Relaxed structures from a DFT study of N on O's site in amorphous In-Ga-Zn oxide (In:Ga:Zn = 2:1:2)

They can include metastable forms and reference structures, such as a clean host or a free molecule. Learned potentials proposed many of the starting structures, and made any amorphous part.

A periodic cell (Ga14In28NO90Zn28, charge +1), relaxed in r2SCAN:
161
Lattice="12.817 0 0 0 12.817 0 0 0 12.817" pbc="T T T"
O 2.209 5.923 0.142
Ga 3.269 7.447 0.105
Zn 8.445 7.861 0.076
Zn 6.287 0.752 0.162
Ga 0.708 12.689 0.247
In 3.515 1.725 0.261
O 2.319 8.986 0.324
O 5.809 9.009 0.401
O 4.257 11.666 0.473
Zn 10.649 10.921 0.698
O 7.697 6.203 0.808
O 8.855 9.585 0.784
O 7.016 11.76 0.75
O 2.358 3.333 0.962
O 11.927 9.41 0.964
O 11.911 12.422 0.996
O 12.234 2.756 1.218
Zn 10.996 7.727 1.249
O 2.164 0.393 1.26
O 9.165 1.346 1.45
Zn 11.056 4.361 1.446
Zn 5.975 7.313 1.407
O 5.243 1.878 1.472
O 12.095 6.052 1.466
Ga 5.705 10.509 1.48
Zn 11.149 1.155 1.746
Zn 3.024 5.084 1.798
O 4.036 7.074 1.772
Ga 1.033 2.978 2.123
Zn 8.283 12.374 2.065
Ga 2.989 11.808 2.256
Zn 0.104 9.582 2.613
O 4.157 10.33 2.622
O 1.31 11.101 2.645
O 9.768 11.165 2.613
O 9.754 7.822 2.706
Ga 8.845 9.503 2.735
Ga 5.541 3.046 2.821
In 8.186 5.636 2.844
O 6.992 9.996 2.797
Zn 3.193 8.552 2.895
O 7.259 3.693 2.956
O 9.902 4.157 2.98
O 4.413 4.528 2.993
O 1.335 4.673 3.104
O 1.297 8.137 3.067
In 0.288 6.429 3.28
O 6.547 7.033 3.29
In 8.752 2.23 3.417
O 7.637 0.399 3.666
O 10.682 1.133 3.659
O 1.268 2.015 3.666
O 3.067 12.507 4.03
In 4.915 6.018 4.329
In 10.744 11.906 4.313
In 6.426 8.956 4.441
O 12.168 10.264 4.353
Ga 0.981 11.555 4.392
O 5.29 2.237 4.48
Zn 12.324 1.66 4.561
Zn 10.222 7.61 4.615
O 3.996 7.876 4.642
O 8.707 9.151 4.725
In 3.314 1.663 4.751
O 8.99 6.051 4.796
O 11.77 6.07 4.799
Zn 1.078 3.823 4.859
In 10.305 4.409 5.077
Ga 7.396 12.273 5.211
O 12.616 12.715 5.229
O 8.718 2.907 5.493
O 12.121 3.313 5.496
O 6.023 10.948 5.468
Zn 6.659 3.18 5.595
O 6.355 5.176 5.57
In 3.856 11.273 5.615
O 1.803 10.631 5.745
O 9.173 11.837 5.713
O 2.572 3.245 5.806
Zn 7.693 6.67 5.993
O 6.355 8.038 6.246
O 1.013 7.632 6.394
O 10.992 8.214 6.368
In 0.04 9.501 6.356
O 3.792 0.385 6.511
In 9.581 9.891 6.542
O 7.205 0.683 6.587
In 3.093 7.742 6.608
O 3.844 5.795 6.822
In 12.185 6.382 6.897
O 3.906 9.713 7.11
In 8.98 1.526 7.226
O 11.007 1.556 7.231
O 10.666 4.734 7.226
O 11.401 10.86 7.191
Zn 12.056 12.715 7.244
O 5.916 3.148 7.446
Ga 11.91 3.183 7.505
O 0.567 4.526 7.524
In 5.447 1.079 7.61
In 2.692 4.189 7.635
In 5.816 5.294 7.605
In 5.999 9.676 7.551
Zn 2.476 0.787 7.928
O 7.828 6.209 7.915
O 8.114 9.871 8.018
O 0.637 0.712 8.249
O 5.744 11.693 8.378
O 3.387 2.407 8.482
In 9.149 4.753 8.66
O 0.645 9.655 8.705
O 8.534 2.849 8.807
O 2.779 7.845 8.842
In 2.762 10.032 8.9
O 12.343 6.465 9.082
O 6.066 8.259 9.109
Zn 11.517 10.161 9.086
Zn 7.623 11.465 9.136
O 8.835 0.128 9.305
In 8.191 7.988 9.276
O 2.793 12.126 9.324
O 11.978 3.363 9.421
O 10.261 8.728 9.384
Ga 0.361 4.807 9.532
O 5.127 5.112 9.511
Zn 0.943 7.822 9.477
O 5.761 1.264 9.72
O 2.232 5.006 9.678
In 4.777 3.118 9.859
Zn 3.734 6.439 9.87
O 11.652 11.874 9.954
Zn 7.694 1.634 10.052
In 0.812 12.56 10.101
O 9.234 6.018 10.269
In 4.887 12.102 10.319
In 11.009 7.269 10.593
O 3.999 10.116 10.627
Ga 10.143 12.641 10.63
O 6.745 11.008 10.857
In 5.674 8.854 11.076
O 7.838 8.667 11.263
O 0.153 7.78 11.354
O 10.398 1.449 11.494
In 12.042 2.726 11.527
O 0.241 4.57 11.499
O 4.367 7.239 11.5
O 3.752 3.126 11.579
O 0.664 1.167 11.665
Zn 2.298 4.327 11.75
O 7.474 1.893 11.936
O 1.167 11.246 11.903
O 9.551 11.51 11.944
Zn 8.989 5.44 12.184
Zn 3.015 10.521 12.243
Ga 7.963 10.591 12.215
N 4.547 12.797 12.318
Zn 0.519 9.375 12.447
O 10.224 6.994 12.479
Ga 9.106 2.195 12.637
Zn 0.316 6.218 12.629
O 9.956 3.851 12.655

A periodic cell (Ga14In28NO90Zn28, charge +1), relaxed in HSE06:
161
Lattice="12.817 0 0 0 12.817 0 0 0 12.817" pbc="T T T"
Zn 8.445 7.871 0.049
Zn 6.298 0.755 0.134
O 2.222 5.898 0.136
Ga 3.284 7.422 0.09
Ga 0.727 12.674 0.239
In 3.524 1.688 0.284
O 2.328 8.955 0.279
O 5.842 9.022 0.383
O 4.285 11.662 0.44
Zn 10.671 10.935 0.677
O 7.021 11.771 0.748
O 7.699 6.218 0.819
O 8.865 9.591 0.755
O 2.361 3.286 0.993
O 11.936 9.417 0.96
O 11.937 12.427 0.998
O 12.235 2.757 1.239
Zn 11.003 7.726 1.22
O 2.188 0.339 1.259
O 9.162 1.367 1.448
O 5.269 1.899 1.435
Zn 11.05 4.354 1.431
Zn 5.984 7.33 1.393
O 12.094 6.049 1.456
Ga 5.702 10.515 1.461
Zn 11.148 1.153 1.731
Zn 3.018 5.049 1.784
O 4.049 7.086 1.76
Ga 1.025 2.973 2.143
Zn 8.273 12.389 2.075
Ga 2.991 11.792 2.31
Zn 0.096 9.598 2.62
O 4.147 10.305 2.585
O 9.782 11.185 2.59
O 9.787 7.858 2.697
Ga 8.882 9.522 2.687
O 1.316 11.109 2.723
Ga 5.546 3.053 2.79
In 8.18 5.639 2.837
O 7.026 10.027 2.769
O 4.455 4.553 2.936
Zn 3.168 8.52 2.907
O 7.26 3.703 2.989
O 9.895 4.182 2.981
O 1.255 8.123 3.034
O 1.324 4.67 3.111
In 0.273 6.415 3.266
O 6.569 7.081 3.286
In 8.769 2.246 3.41
O 10.678 1.136 3.647
O 7.665 0.421 3.688
O 1.264 2.01 3.685
O 3.181 12.518 4.04
In 4.936 6.062 4.238
In 10.722 11.918 4.301
O 5.272 2.253 4.441
In 6.572 9.025 4.444
O 12.147 10.268 4.382
Ga 0.906 11.52 4.446
Zn 12.308 1.669 4.561
Zn 10.214 7.622 4.615
O 3.821 7.728 4.662
O 8.754 9.182 4.71
In 3.328 1.66 4.777
O 8.964 6.068 4.789
O 11.77 6.09 4.802
Zn 1.081 3.809 4.868
In 10.301 4.444 5.065
Ga 7.413 12.287 5.223
O 12.567 12.722 5.239
O 8.723 2.938 5.474
Zn 6.642 3.221 5.526
O 12.102 3.331 5.489
O 6.035 10.971 5.464
O 6.27 5.206 5.567
In 3.853 11.289 5.646
O 9.183 11.814 5.694
O 2.577 3.241 5.817
O 1.783 10.675 5.797
Zn 7.629 6.648 5.987
O 6.333 8.081 6.192
O 10.99 8.224 6.379
In 0.037 9.509 6.411
O 3.811 0.393 6.537
O 0.993 7.652 6.463
O 7.245 0.661 6.623
In 3.076 7.698 6.646
In 9.598 9.899 6.55
In 12.172 6.397 6.9
O 3.816 5.79 7.031
O 3.897 9.701 7.098
In 8.972 1.603 7.207
O 10.992 1.582 7.238
O 10.648 4.756 7.222
O 11.4 10.859 7.218
Zn 12.042 12.734 7.255
O 5.955 3.12 7.381
Ga 11.888 3.213 7.494
O 0.552 4.537 7.518
In 5.991 9.677 7.541
In 5.476 1.082 7.606
In 5.791 5.222 7.623
In 2.657 4.161 7.66
O 7.779 6.2 7.906
Zn 2.495 0.774 7.971
O 8.113 9.863 7.994
O 0.65 0.663 8.268
O 5.744 11.683 8.379
O 3.399 2.412 8.491
In 9.12 4.781 8.639
O 0.654 9.671 8.739
O 8.543 2.877 8.804
O 2.777 7.854 8.869
In 2.78 10.02 8.904
O 12.333 6.46 9.084
O 6.071 8.279 9.094
Zn 11.509 10.165 9.11
Zn 7.631 11.465 9.122
O 8.837 0.131 9.328
In 8.18 7.998 9.266
O 2.803 12.102 9.342
O 11.998 3.354 9.407
O 10.249 8.723 9.387
Ga 0.352 4.81 9.535
Zn 0.935 7.825 9.482
O 5.17 5.047 9.555
O 5.763 1.267 9.705
O 2.216 4.987 9.698
Zn 3.761 6.408 9.843
In 4.749 3.085 9.906
Zn 7.701 1.64 10.039
O 11.648 11.87 9.988
In 0.816 12.517 10.105
O 9.226 6.027 10.244
In 4.903 12.089 10.321
In 10.995 7.267 10.582
O 4.019 10.112 10.621
Ga 10.141 12.653 10.641
O 6.762 11.009 10.851
In 5.677 8.845 11.066
O 7.823 8.653 11.239
O 0.129 7.759 11.355
O 10.409 1.463 11.505
In 12.069 2.69 11.482
O 0.224 4.54 11.5
O 4.382 7.227 11.486
O 3.701 3.066 11.59
O 0.669 1.139 11.653
Zn 2.28 4.3 11.747
O 7.486 1.906 11.92
O 1.176 11.232 11.902
O 9.549 11.529 11.953
Zn 8.972 5.446 12.167
Zn 3.032 10.511 12.244
Ga 7.961 10.614 12.219
N 4.557 12.777 12.313
Zn 0.528 9.353 12.444
O 10.213 6.995 12.457
Ga 9.106 2.211 12.636
Zn 0.326 6.197 12.622
O 9.919 3.868 12.669

A periodic cell (Ga14In28NO90Zn28, net moment 1 μB), relaxed in r2SCAN:
161
Lattice="12.817 0 0 0 12.817 0 0 0 12.817" pbc="T T T"
O 2.181 5.958 0.135
Ga 3.247 7.485 0.102
Zn 8.406 7.88 0.084
Ga 0.671 12.751 0.145
In 3.514 1.789 0.228
O 2.317 9.026 0.205
O 5.84 8.985 0.39
Zn 10.644 10.935 0.65
O 7.043 11.81 0.595
O 8.843 9.617 0.745
O 7.659 6.214 0.79
O 2.315 3.357 0.924
O 11.932 9.443 0.915
O 11.907 12.438 0.946
O 2.098 0.489 1.177
O 12.227 2.761 1.203
Zn 11.003 7.756 1.232
O 4.141 11.232 1.176
O 9.156 1.365 1.408
O 5.258 1.795 1.426
Zn 11.062 4.379 1.416
Zn 5.904 7.277 1.393
Ga 5.84 10.542 1.37
O 12.078 6.073 1.47
Zn 11.138 1.166 1.7
Zn 3.005 5.097 1.768
O 3.977 7.085 1.791
Zn 8.243 12.405 2
Ga 1.031 2.955 2.115
Ga 2.889 12.011 2.265
Zn 0.103 9.639 2.557
O 9.762 11.208 2.553
Ga 5.591 2.988 2.74
O 9.723 7.841 2.668
Ga 8.845 9.543 2.713
O 1.33 11.157 2.737
O 4.462 4.455 2.825
In 8.185 5.674 2.814
O 7.014 10.149 2.75
O 7.283 3.707 2.881
O 9.909 4.2 2.955
O 1.201 8.15 3.011
O 1.319 4.648 3.087
In 0.289 6.406 3.293
O 6.489 7.046 3.28
Zn 3.109 8.28 3.252
In 8.769 2.262 3.382
O 7.694 0.41 3.645
O 10.695 1.185 3.613
O 1.299 1.998 3.666
O 4.271 9.675 3.873
O 3.35 12.565 3.923
In 4.942 5.865 4.247
In 6.272 9.084 4.339
O 12.104 10.272 4.334
In 10.692 11.96 4.266
O 5.352 2.269 4.44
Zn 12.332 1.694 4.543
Ga 0.824 11.487 4.458
Zn 10.18 7.641 4.601
O 8.706 9.21 4.671
In 3.398 1.647 4.756
O 8.945 6.078 4.781
O 11.739 6.116 4.797
O 3.328 6.973 4.758
Zn 1.152 3.813 4.86
In 10.309 4.45 5.049
Ga 7.419 12.302 5.203
O 12.532 12.743 5.227
In 3.857 11.087 5.422
O 8.748 2.937 5.458
O 12.156 3.356 5.466
O 6.141 10.982 5.538
Zn 6.683 3.167 5.601
O 6.306 5.151 5.615
O 9.205 11.906 5.731
O 2.678 3.276 5.787
O 1.729 10.713 5.822
Zn 7.579 6.714 5.919
O 6.197 8.035 6.102
O 3.817 0.283 6.433
O 10.963 8.238 6.364
O 7.219 0.755 6.537
O 0.972 7.644 6.546
In 0.035 9.504 6.455
In 9.582 9.925 6.495
In 3.073 7.569 6.745
In 12.15 6.399 6.904
O 3.858 9.6 7.087
In 9.005 1.543 7.185
O 11.029 1.584 7.207
O 10.68 4.755 7.196
O 11.388 10.873 7.216
Zn 12.049 12.727 7.251
O 5.904 3.116 7.422
O 3.86 5.755 7.405
In 5.434 1.047 7.55
Ga 11.929 3.203 7.483
O 0.589 4.503 7.537
In 5.979 9.655 7.466
In 2.687 4.049 7.712
In 5.879 5.224 7.706
Zn 2.502 0.66 7.811
O 7.85 6.248 7.856
O 8.108 9.844 7.957
O 0.671 0.741 8.192
O 5.761 11.666 8.302
O 3.429 2.273 8.511
In 9.167 4.79 8.63
O 8.567 2.883 8.753
O 0.627 9.664 8.751
In 2.781 9.972 8.917
O 2.76 7.827 8.97
Zn 7.641 11.47 9.044
O 12.315 6.46 9.091
O 6.061 8.261 9.066
Zn 11.503 10.176 9.115
O 8.866 0.132 9.235
In 8.186 8.007 9.24
O 2.797 12.06 9.241
O 11.937 3.391 9.406
O 10.247 8.749 9.406
Ga 0.347 4.816 9.541
Zn 0.915 7.82 9.515
O 5.848 1.236 9.626
O 2.219 4.933 9.731
O 5.338 5.023 9.681
Zn 3.815 6.323 9.832
In 4.829 3.043 9.899
O 11.69 11.922 9.909
Zn 7.736 1.656 9.986
In 0.864 12.576 10.043
In 4.909 12.066 10.197
O 9.212 6.034 10.254
In 10.981 7.275 10.605
Ga 10.166 12.666 10.571
O 4.018 10.142 10.687
O 6.777 11.01 10.768
In 5.649 8.811 11.048
O 7.825 8.667 11.239
O 0.1 7.802 11.366
O 10.375 1.461 11.464
In 12.003 2.763 11.497
O 0.183 4.608 11.503
O 4.373 7.194 11.51
O 0.629 1.212 11.575
O 3.798 3.233 11.603
Zn 2.288 4.372 11.74
O 9.601 11.477 11.846
O 7.469 1.94 11.864
O 1.23 11.306 11.877
N 4.515 0.261 11.967
Ga 8.009 10.575 12.095
Zn 8.952 5.453 12.171
Zn 0.547 9.433 12.389
Zn 3.136 10.655 12.367
O 10.183 7.003 12.488
Ga 9.083 2.218 12.603
O 9.946 3.868 12.629
Zn 0.298 6.251 12.635
Zn 6.232 0.75 12.811

A periodic cell (Ga14In28NO90Zn28, net moment 1 μB), relaxed in HSE06:
161
Lattice="12.817 0 0 0 12.817 0 0 0 12.817" pbc="T T T"
O 2.183 5.942 0.122
Ga 3.251 7.464 0.092
Zn 8.396 7.888 0.081
Ga 0.684 12.736 0.143
In 3.518 1.78 0.24
O 2.314 8.995 0.185
O 5.843 8.987 0.389
O 7.039 11.818 0.612
Zn 10.656 10.935 0.663
O 7.657 6.22 0.807
O 8.827 9.62 0.751
O 2.324 3.338 0.947
O 11.941 9.439 0.923
O 11.926 12.44 0.95
O 2.12 0.464 1.166
O 12.228 2.768 1.213
Zn 10.988 7.758 1.211
O 4.141 11.219 1.195
O 9.156 1.38 1.406
O 5.264 1.821 1.41
Zn 11.047 4.37 1.403
Zn 5.897 7.278 1.4
Ga 5.846 10.541 1.368
O 12.068 6.072 1.451
Zn 11.141 1.169 1.687
Zn 3.003 5.086 1.765
O 3.967 7.086 1.787
Zn 8.248 12.413 2.012
Ga 1.023 2.967 2.12
Ga 2.897 12.006 2.283
Zn 0.117 9.635 2.567
O 9.76 11.205 2.552
Ga 5.583 2.999 2.733
O 9.735 7.857 2.663
Ga 8.843 9.541 2.719
O 4.483 4.481 2.817
In 8.166 5.665 2.82
O 7.007 10.135 2.755
O 1.341 11.154 2.751
O 7.278 3.701 2.921
O 9.898 4.207 2.957
O 1.186 8.129 3.032
O 1.309 4.661 3.087
In 0.257 6.397 3.266
O 6.484 7.048 3.287
Zn 3.098 8.273 3.27
In 8.783 2.262 3.378
O 10.692 1.171 3.602
O 7.704 0.422 3.658
O 1.284 2.011 3.667
O 4.257 9.679 3.901
O 3.322 12.57 3.95
In 4.94 5.884 4.236
In 10.706 11.952 4.248
In 6.255 9.103 4.345
O 12.111 10.28 4.338
O 5.327 2.268 4.418
Zn 12.319 1.695 4.535
Ga 0.828 11.488 4.465
Zn 10.166 7.646 4.597
O 8.716 9.201 4.672
In 3.4 1.641 4.791
O 8.931 6.079 4.774
O 11.742 6.119 4.796
O 3.352 6.987 4.788
Zn 1.144 3.804 4.851
In 10.305 4.47 5.037
Ga 7.45 12.29 5.206
O 12.529 12.743 5.216
O 8.754 2.951 5.443
In 3.853 11.089 5.437
Zn 6.677 3.191 5.541
O 12.135 3.363 5.457
O 6.142 10.998 5.537
O 6.277 5.167 5.614
O 9.227 11.86 5.689
O 2.658 3.261 5.797
O 1.727 10.712 5.826
Zn 7.559 6.713 5.924
O 6.215 8.073 6.099
O 10.976 8.241 6.361
O 3.84 0.287 6.456
In 0.042 9.513 6.461
In 9.591 9.916 6.488
O 7.28 0.707 6.572
O 0.974 7.662 6.583
In 3.075 7.575 6.763
In 12.151 6.413 6.895
O 3.865 9.606 7.101
In 9.008 1.61 7.178
O 11.024 1.6 7.208
O 10.666 4.773 7.191
O 11.393 10.863 7.217
Zn 12.048 12.734 7.234
O 5.927 3.08 7.359
O 3.857 5.757 7.419
In 5.482 1.026 7.535
Ga 11.912 3.229 7.461
O 0.577 4.525 7.514
In 5.99 9.67 7.467
In 2.666 4.07 7.702
In 5.862 5.165 7.695
Zn 2.53 0.665 7.863
O 7.809 6.241 7.862
O 8.123 9.848 7.949
O 0.685 0.668 8.207
O 5.774 11.665 8.316
O 3.404 2.316 8.508
In 9.148 4.819 8.611
O 8.571 2.913 8.75
O 0.645 9.682 8.77
In 2.8 9.97 8.93
O 2.764 7.837 8.973
O 12.305 6.459 9.083
O 6.073 8.299 9.073
Zn 11.501 10.176 9.111
Zn 7.66 11.472 9.05
In 8.178 8.024 9.241
O 8.872 0.141 9.273
O 2.814 12.045 9.27
O 11.968 3.378 9.38
O 10.238 8.743 9.404
Ga 0.34 4.822 9.527
Zn 0.907 7.827 9.499
O 5.84 1.251 9.605
O 2.203 4.942 9.72
O 5.322 4.971 9.658
Zn 3.822 6.314 9.821
In 4.785 3.014 9.912
O 11.681 11.9 9.949
Zn 7.735 1.664 9.977
In 0.86 12.523 10.045
O 9.211 6.041 10.234
In 4.927 12.057 10.206
In 10.97 7.276 10.592
Ga 10.167 12.667 10.597
O 4.037 10.143 10.698
O 6.793 11.024 10.78
In 5.653 8.809 11.053
O 7.815 8.669 11.234
In 12.038 2.727 11.443
O 0.081 7.786 11.355
O 10.395 1.472 11.477
O 0.176 4.578 11.488
O 4.384 7.19 11.503
O 0.634 1.178 11.561
O 3.767 3.208 11.606
Zn 2.274 4.361 11.728
N 4.533 0.286 11.949
O 7.487 1.949 11.856
O 1.233 11.29 11.882
O 9.599 11.491 11.877
Ga 8.01 10.587 12.11
Zn 8.938 5.464 12.159
Zn 0.543 9.411 12.388
Zn 3.136 10.628 12.381
O 10.167 7.014 12.464
Ga 9.092 2.232 12.601
O 9.912 3.886 12.638
Zn 0.298 6.23 12.617
Zn 6.251 0.768 12.812

A periodic cell (Ga14In28NO90Zn28, charge -1), relaxed in r2SCAN:
161
Lattice="12.817 0 0 0 12.817 0 0 0 12.817" pbc="T T T"
In 3.466 1.696 0.083
O 2.204 6.025 0.111
Ga 3.27 7.581 0.084
Zn 8.405 7.893 0.107
O 2.474 9.198 0.066
Ga 0.652 12.76 0.144
O 5.9 8.996 0.391
Zn 10.661 10.919 0.639
O 7.06 11.777 0.615
O 7.673 6.212 0.808
O 8.881 9.626 0.755
O 2.319 3.344 0.86
O 11.979 9.451 0.891
O 11.87 12.462 0.911
O 2.049 0.511 1.222
O 12.216 2.775 1.196
Zn 11.039 7.775 1.218
O 9.161 1.357 1.423
O 5.178 1.749 1.368
Zn 11.038 4.38 1.416
Zn 5.903 7.296 1.394
Ga 5.866 10.527 1.417
O 12.075 6.06 1.47
O 4.151 11.089 1.502
Zn 11.139 1.177 1.713
Zn 3.014 5.109 1.706
O 3.974 7.14 1.78
Zn 8.266 12.399 1.996
Ga 1.051 2.953 2.067
Ga 2.824 12.004 2.289
Zn 0.05 9.637 2.603
O 9.79 11.212 2.575
Ga 5.533 2.947 2.665
O 9.812 7.898 2.688
Ga 8.88 9.548 2.736
O 1.241 11.156 2.697
O 4.478 4.473 2.754
In 8.131 5.611 2.827
O 7.047 10.109 2.782
O 7.239 3.647 2.892
O 1.208 8.144 2.921
O 9.882 4.176 2.952
O 1.341 4.655 3.046
In 0.305 6.409 3.284
O 6.48 7.028 3.279
Zn 3.104 8.29 3.26
In 8.764 2.232 3.393
O 7.676 0.392 3.638
O 10.706 1.173 3.629
O 1.288 2.033 3.647
O 4.264 9.597 4.034
O 2.99 12.504 4.058
In 4.91 5.858 4.221
In 10.754 11.943 4.285
O 5.276 2.237 4.375
In 6.294 9.07 4.378
O 12.139 10.271 4.377
Ga 0.948 11.554 4.465
Zn 12.342 1.696 4.552
Zn 10.198 7.633 4.605
O 3.268 6.921 4.737
O 8.704 9.18 4.702
In 3.336 1.632 4.761
Zn 1.151 3.833 4.822
O 8.948 6.07 4.757
O 11.755 6.105 4.792
In 10.314 4.444 5.043
Ga 7.445 12.278 5.201
O 12.583 12.753 5.241
O 8.738 2.943 5.449
Zn 6.645 3.159 5.515
O 12.164 3.363 5.465
In 3.856 11.064 5.494
O 6.304 5.149 5.563
O 6.153 10.979 5.552
O 9.226 11.882 5.712
O 2.636 3.262 5.801
Zn 7.592 6.703 5.913
O 1.732 10.679 5.855
O 6.208 8.015 6.136
O 3.836 0.285 6.431
O 10.963 8.221 6.377
In 0.034 9.506 6.436
O 7.239 0.747 6.516
O 0.97 7.637 6.519
In 9.588 9.916 6.508
In 3.07 7.56 6.731
In 12.157 6.396 6.912
O 3.87 9.573 7.124
In 8.99 1.573 7.197
O 11.016 1.592 7.199
O 10.683 4.753 7.19
O 11.393 10.878 7.215
O 5.907 3.11 7.341
Zn 12.053 12.737 7.273
O 3.867 5.736 7.351
In 5.457 1.05 7.528
Ga 11.938 3.195 7.492
In 5.985 9.644 7.501
O 0.58 4.503 7.559
In 2.68 4.059 7.718
In 5.884 5.207 7.665
Zn 2.498 0.678 7.8
O 7.861 6.226 7.845
O 8.115 9.846 7.972
O 0.662 0.826 8.186
O 5.768 11.681 8.295
O 3.436 2.285 8.505
In 9.189 4.796 8.643
O 0.618 9.629 8.749
O 8.551 2.899 8.774
In 2.768 9.953 8.939
O 2.757 7.786 8.963
O 12.31 6.463 9.107
O 6.09 8.237 9.08
Zn 11.525 10.189 9.118
Zn 7.637 11.479 9.054
O 8.869 0.143 9.219
O 2.743 12.053 9.178
In 8.202 8.001 9.253
O 11.903 3.409 9.42
O 10.26 8.764 9.414
Zn 0.926 7.808 9.542
O 5.874 1.27 9.589
Ga 0.338 4.817 9.559
O 5.336 5.019 9.638
O 2.214 4.931 9.74
O 11.69 11.972 9.85
In 4.83 3.043 9.9
Zn 3.844 6.336 9.853
Zn 7.746 1.649 10.012
In 0.87 12.625 10.041
In 4.881 12.13 10.175
O 9.224 6.053 10.258
In 11 7.306 10.627
O 4.057 10.142 10.595
Ga 10.165 12.671 10.559
O 6.794 11.032 10.773
In 5.656 8.851 11.045
O 7.844 8.675 11.249
O 0.123 7.827 11.392
O 10.34 1.471 11.458
In 11.972 2.777 11.519
O 0.17 4.62 11.516
O 4.424 7.195 11.525
O 0.626 1.257 11.587
O 3.836 3.271 11.611
Zn 2.301 4.389 11.748
O 1.196 11.363 11.843
O 9.622 11.462 11.822
O 7.415 1.817 11.893
N 4.296 12.772 12.036
Ga 8.02 10.572 12.095
Zn 8.96 5.463 12.176
Zn 0.651 9.487 12.407
Zn 3.312 10.971 12.358
O 10.186 7.008 12.497
Ga 9.024 2.183 12.61
O 9.891 3.846 12.641
Zn 0.309 6.265 12.644
Zn 6.065 0.587 12.764

A periodic cell (Ga14In28NO90Zn28, charge -1), relaxed in HSE06:
161
Lattice="12.817 0 0 0 12.817 0 0 0 12.817" pbc="T T T"
In 3.475 1.679 0.098
O 2.207 6.013 0.1
Ga 3.275 7.567 0.075
Zn 8.396 7.9 0.105
O 2.481 9.179 0.052
Ga 0.665 12.748 0.144
O 5.901 8.996 0.392
O 7.059 11.778 0.632
Zn 10.674 10.919 0.651
O 7.672 6.217 0.826
O 8.871 9.626 0.761
O 2.325 3.324 0.878
O 11.992 9.449 0.897
O 11.892 12.461 0.924
O 2.069 0.483 1.217
O 12.214 2.78 1.199
Zn 11.026 7.781 1.192
O 5.195 1.779 1.346
O 9.157 1.374 1.422
Zn 11.019 4.372 1.397
O 12.062 6.058 1.446
Zn 5.896 7.296 1.401
Ga 5.869 10.525 1.418
O 4.16 11.097 1.505
Zn 11.138 1.179 1.696
Zn 3.01 5.096 1.701
O 3.964 7.141 1.777
Zn 8.268 12.409 2.008
Ga 1.04 2.963 2.071
Ga 2.837 11.998 2.312
Zn 0.069 9.635 2.608
O 9.787 11.213 2.573
Ga 5.524 2.955 2.66
O 4.495 4.495 2.745
O 9.84 7.924 2.687
Ga 8.882 9.549 2.743
O 1.265 11.147 2.726
In 8.11 5.599 2.832
O 7.043 10.093 2.785
O 7.229 3.642 2.946
O 9.869 4.184 2.952
O 1.325 4.666 3.045
O 1.19 8.122 2.959
In 0.265 6.397 3.255
O 6.476 7.027 3.285
Zn 3.094 8.283 3.277
In 8.779 2.233 3.391
O 10.703 1.162 3.616
O 1.273 2.043 3.645
O 7.69 0.405 3.656
O 4.253 9.611 4.044
O 3.006 12.518 4.072
In 4.908 5.876 4.206
In 10.761 11.938 4.267
O 5.247 2.238 4.354
In 6.276 9.093 4.383
O 12.145 10.28 4.383
Zn 12.329 1.698 4.542
Ga 0.936 11.545 4.479
Zn 10.184 7.637 4.604
O 8.933 6.07 4.748
O 8.714 9.174 4.703
In 3.336 1.628 4.794
Zn 1.139 3.823 4.814
O 11.757 6.106 4.792
O 3.3 6.94 4.77
In 10.308 4.463 5.032
Ga 7.474 12.268 5.206
O 12.573 12.754 5.232
O 8.748 2.955 5.436
Zn 6.639 3.187 5.45
O 12.139 3.369 5.456
In 3.85 11.067 5.504
O 6.271 5.165 5.564
O 6.153 10.996 5.55
O 9.247 11.84 5.675
O 2.616 3.254 5.805
Zn 7.569 6.702 5.914
O 1.73 10.685 5.864
O 6.225 8.055 6.13
O 10.975 8.223 6.376
In 0.04 9.512 6.446
O 3.855 0.287 6.452
In 9.598 9.908 6.502
O 7.299 0.698 6.558
O 0.973 7.652 6.558
In 3.073 7.563 6.752
In 12.158 6.409 6.904
O 3.877 9.578 7.132
In 8.992 1.635 7.191
O 11.01 1.609 7.204
O 10.667 4.772 7.187
O 11.398 10.867 7.218
O 5.939 3.073 7.278
Zn 12.05 12.744 7.258
O 3.862 5.736 7.371
In 5.5 1.03 7.511
Ga 11.916 3.223 7.473
O 0.566 4.523 7.536
In 5.995 9.657 7.502
In 2.656 4.076 7.707
In 5.867 5.146 7.655
Zn 2.524 0.677 7.848
O 7.815 6.216 7.846
O 8.13 9.85 7.963
O 0.673 0.756 8.202
O 5.78 11.678 8.309
O 3.414 2.323 8.494
In 9.161 4.824 8.621
O 8.558 2.926 8.773
O 0.637 9.645 8.766
In 2.789 9.95 8.948
O 2.762 7.794 8.966
O 12.303 6.461 9.101
O 6.106 8.273 9.085
Zn 11.526 10.189 9.116
Zn 7.655 11.481 9.06
O 2.76 12.039 9.206
O 8.876 0.152 9.257
In 8.197 8.021 9.257
O 11.935 3.395 9.399
O 10.253 8.759 9.416
Ga 0.332 4.821 9.547
Zn 0.92 7.814 9.526
O 5.861 1.283 9.567
O 5.321 4.966 9.62
O 2.198 4.934 9.73
Zn 3.85 6.324 9.844
In 4.784 3.013 9.91
O 11.683 11.952 9.892
Zn 7.74 1.654 10
In 0.866 12.578 10.044
O 9.219 6.064 10.234
In 4.899 12.121 10.183
In 10.992 7.305 10.613
O 4.077 10.138 10.596
Ga 10.166 12.674 10.586
O 6.811 11.043 10.785
In 5.66 8.849 11.05
O 7.835 8.678 11.248
O 0.107 7.813 11.383
O 10.36 1.481 11.476
In 12.005 2.744 11.473
O 0.164 4.593 11.504
O 4.432 7.192 11.517
O 0.631 1.226 11.576
O 3.799 3.238 11.61
Zn 2.283 4.373 11.744
O 1.2 11.352 11.847
O 7.428 1.822 11.884
O 9.62 11.475 11.853
N 4.311 12.779 12.027
Ga 8.023 10.582 12.111
Zn 8.942 5.475 12.16
Zn 0.657 9.471 12.403
Zn 3.32 10.972 12.357
O 10.171 7.016 12.472
Ga 9.027 2.195 12.608
O 9.85 3.863 12.648
Zn 0.311 6.247 12.626
Zn 6.078 0.591 12.758
